Relaxed structures from a DFT study of these cases:
- Zr (P63/mmc)
- pseudomorphic Zr on W(100)

They can include metastable forms and reference structures, such as a clean host or a free molecule. Learned potentials proposed many of the starting structures, and made any amorphous part.

Whole layers (W10Zr, net moment 0.8 μB), relaxed in r2SCAN+rVV10 with the first 2 atoms held:
11
Lattice="3.1616 0 0 0 3.1616 0 0 0 36.2" pbc="T T F"
W 0 0 2
W 1.581 1.581 3.581
W 0 0 5.155
W 1.581 1.581 6.734
W 0 0 8.314
W 1.581 1.581 9.892
W 0 0 11.483
W 1.581 1.581 13.035
W 0 0 14.661
W 1.581 1.581 16.204
Zr 0 0 17.961

Whole layers (W10Zr), relaxed in PBEsol with the first 2 atoms held:
11
Lattice="3.1545 0 0 0 3.1545 0 0 0 36.1185" pbc="T T F"
W 0 0 1.996
W 1.577 1.577 3.573
W 0 0 5.14
W 1.577 1.577 6.716
W 0 0 8.293
W 1.577 1.577 9.868
W 0 0 11.455
W 1.577 1.577 13.002
W 0 0 14.628
W 1.577 1.577 16.164
Zr 0 0 17.903

Whole layers (W10Zr), relaxed in rev-vdW-DF2 with the first 2 atoms held:
11
Lattice="3.172 0 0 0 3.172 0 0 0 36.3191" pbc="T T F"
W 0 0 2.007
W 1.586 1.586 3.593
W 0 0 5.171
W 1.586 1.586 6.755
W 0 0 8.341
W 1.586 1.586 9.923
W 0 0 11.52
W 1.586 1.586 13.074
W 0 0 14.71
W 1.586 1.586 16.255
Zr 0 0 18.007

Whole layers (W10Zr), relaxed in RPBE with the first 2 atoms held:
11
Lattice="3.1975 0 0 0 3.1975 0 0 0 36.6112" pbc="T T F"
W 0 0 2.023
W 1.599 1.599 3.621
W 0 0 5.214
W 1.599 1.599 6.81
W 0 0 8.408
W 1.599 1.599 10.003
W 0 0 11.612
W 1.599 1.599 13.181
W 0 0 14.827
W 1.599 1.599 16.387
Zr 0 0 18.154

Whole layers (W10Zr2, net moment 1.4 μB), relaxed in r2SCAN+rVV10 with the first 2 atoms held:
12
Lattice="3.1616 0 0 0 3.1616 0 0 0 36.2" pbc="T T F"
W 0 0 2
W 1.581 1.581 3.581
W 0 0 5.155
W 1.581 1.581 6.737
W 0 0 8.313
W 1.581 1.581 9.895
W 0 0 11.479
W 1.581 1.581 13.041
W 0 0 14.66
W 1.581 1.581 16.178
Zr 0 0 18.041
Zr 1.581 1.581 20.168

Whole layers (W10Zr2, net moment 0.4 μB), relaxed in PBEsol with the first 2 atoms held:
12
Lattice="3.1545 0 0 0 3.1545 0 0 0 36.1185" pbc="T T F"
W 0 0 1.996
W 1.577 1.577 3.573
W 0 0 5.138
W 1.577 1.577 6.717
W 0 0 8.289
W 1.577 1.577 9.865
W 0 0 11.447
W 1.577 1.577 13.006
W 0 0 14.617
W 1.577 1.577 16.138
Zr 0 0 17.969
Zr 1.577 1.577 20.034

Whole layers (W10Zr2, net moment 0.3 μB), relaxed in rev-vdW-DF2 with the first 2 atoms held:
12
Lattice="3.172 0 0 0 3.172 0 0 0 36.3191" pbc="T T F"
W 0 0 2.007
W 1.586 1.586 3.593
W 0 0 5.169
W 1.586 1.586 6.756
W 0 0 8.338
W 1.586 1.586 9.921
W 0 0 11.512
W 1.586 1.586 13.078
W 0 0 14.701
W 1.586 1.586 16.227
Zr 0 0 18.074
Zr 1.586 1.586 20.162

Whole layers (W10Zr2, net moment 0.5 μB), relaxed in RPBE with the first 2 atoms held:
12
Lattice="3.1975 0 0 0 3.1975 0 0 0 36.6112" pbc="T T F"
W 0 0 2.023
W 1.599 1.599 3.621
W 0 0 5.212
W 1.599 1.599 6.811
W 0 0 8.403
W 1.599 1.599 10.001
W 0 0 11.603
W 1.599 1.599 13.182
W 0 0 14.818
W 1.599 1.599 16.354
Zr 0 0 18.232
Zr 1.599 1.599 20.361

Whole layers (W10Zr3, net moment 1.4 μB), relaxed in r2SCAN+rVV10 with the first 2 atoms held:
13
Lattice="3.1616 0 0 0 3.1616 0 0 0 36.2" pbc="T T F"
W 0 0 2
W 1.581 1.581 3.581
W 0 0 5.154
W 1.581 1.581 6.735
W 0 0 8.312
W 1.581 1.581 9.892
W 0 0 11.478
W 1.581 1.581 13.036
W 0 0 14.655
W 1.581 1.581 16.171
Zr 0 0 18.027
Zr 1.581 1.581 20.291
Zr 0 0 22.434

Whole layers (W10Zr3, net moment 0.4 μB), relaxed in PBEsol with the first 2 atoms held:
13
Lattice="3.1545 0 0 0 3.1545 0 0 0 36.1185" pbc="T T F"
W 0 0 1.995
W 1.577 1.577 3.573
W 0 0 5.138
W 1.577 1.577 6.717
W 0 0 8.291
W 1.577 1.577 9.866
W 0 0 11.45
W 1.577 1.577 13.005
W 0 0 14.62
W 1.577 1.577 16.136
Zr 0 0 17.963
Zr 1.577 1.577 20.172
Zr 0 0 22.254

Whole layers (W10Zr3, net moment 0.4 μB), relaxed in rev-vdW-DF2 with the first 2 atoms held:
13
Lattice="3.172 0 0 0 3.172 0 0 0 36.3191" pbc="T T F"
W 0 0 2.007
W 1.586 1.586 3.593
W 0 0 5.169
W 1.586 1.586 6.755
W 0 0 8.339
W 1.586 1.586 9.921
W 0 0 11.515
W 1.586 1.586 13.077
W 0 0 14.703
W 1.586 1.586 16.225
Zr 0 0 18.069
Zr 1.586 1.586 20.302
Zr 0 0 22.404

Whole layers (W10Zr3, net moment 0.5 μB), relaxed in RPBE with the first 2 atoms held:
13
Lattice="3.1975 0 0 0 3.1975 0 0 0 36.6112" pbc="T T F"
W 0 0 2.023
W 1.599 1.599 3.621
W 0 0 5.212
W 1.599 1.599 6.811
W 0 0 8.405
W 1.599 1.599 10.002
W 0 0 11.606
W 1.599 1.599 13.182
W 0 0 14.819
W 1.599 1.599 16.353
Zr 0 0 18.227
Zr 1.599 1.599 20.533
Zr 0 0 22.677

Whole layers (W10Zr, net moment 0.7 μB), relaxed in r2SCAN+rVV10 with the first 2 atoms held:
11
Lattice="3.1616 0 0 0 3.1616 0 0 0 36.2" pbc="T T F"
W 0 0 2
W 1.581 1.581 3.581
W 0 0 5.153
W 1.581 1.581 6.735
W 0 0 8.308
W 1.581 1.581 9.898
W 0 0 11.459
W 1.581 1.581 13.07
W 0 0 14.592
Zr 1.581 1.581 16.416
W 0 0 18.131

Whole layers (W10Zr, net moment 0.9 μB), relaxed in PBEsol with the first 2 atoms held:
11
Lattice="3.1545 0 0 0 3.1545 0 0 0 36.1185" pbc="T T F"
W 0 0 1.996
W 1.577 1.577 3.573
W 0 0 5.137
W 1.577 1.577 6.716
W 0 0 8.286
W 1.577 1.577 9.87
W 0 0 11.431
W 1.577 1.577 13.032
W 0 0 14.562
Zr 1.577 1.577 16.348
W 0 0 18.034

Whole layers (W10Zr, net moment 0.9 μB), relaxed in rev-vdW-DF2 with the first 2 atoms held:
11
Lattice="3.172 0 0 0 3.172 0 0 0 36.3191" pbc="T T F"
W 0 0 2.007
W 1.586 1.586 3.593
W 0 0 5.167
W 1.586 1.586 6.756
W 0 0 8.334
W 1.586 1.586 9.927
W 0 0 11.496
W 1.586 1.586 13.108
W 0 0 14.644
Zr 1.586 1.586 16.45
W 0 0 18.162

Whole layers (W10Zr, net moment 1.1 μB), relaxed in RPBE with the first 2 atoms held:
11
Lattice="3.1975 0 0 0 3.1975 0 0 0 36.6112" pbc="T T F"
W 0 0 2.023
W 1.599 1.599 3.621
W 0 0 5.212
W 1.599 1.599 6.811
W 0 0 8.402
W 1.599 1.599 10.009
W 0 0 11.589
W 1.599 1.599 13.217
W 0 0 14.759
Zr 1.599 1.599 16.596
W 0 0 18.333
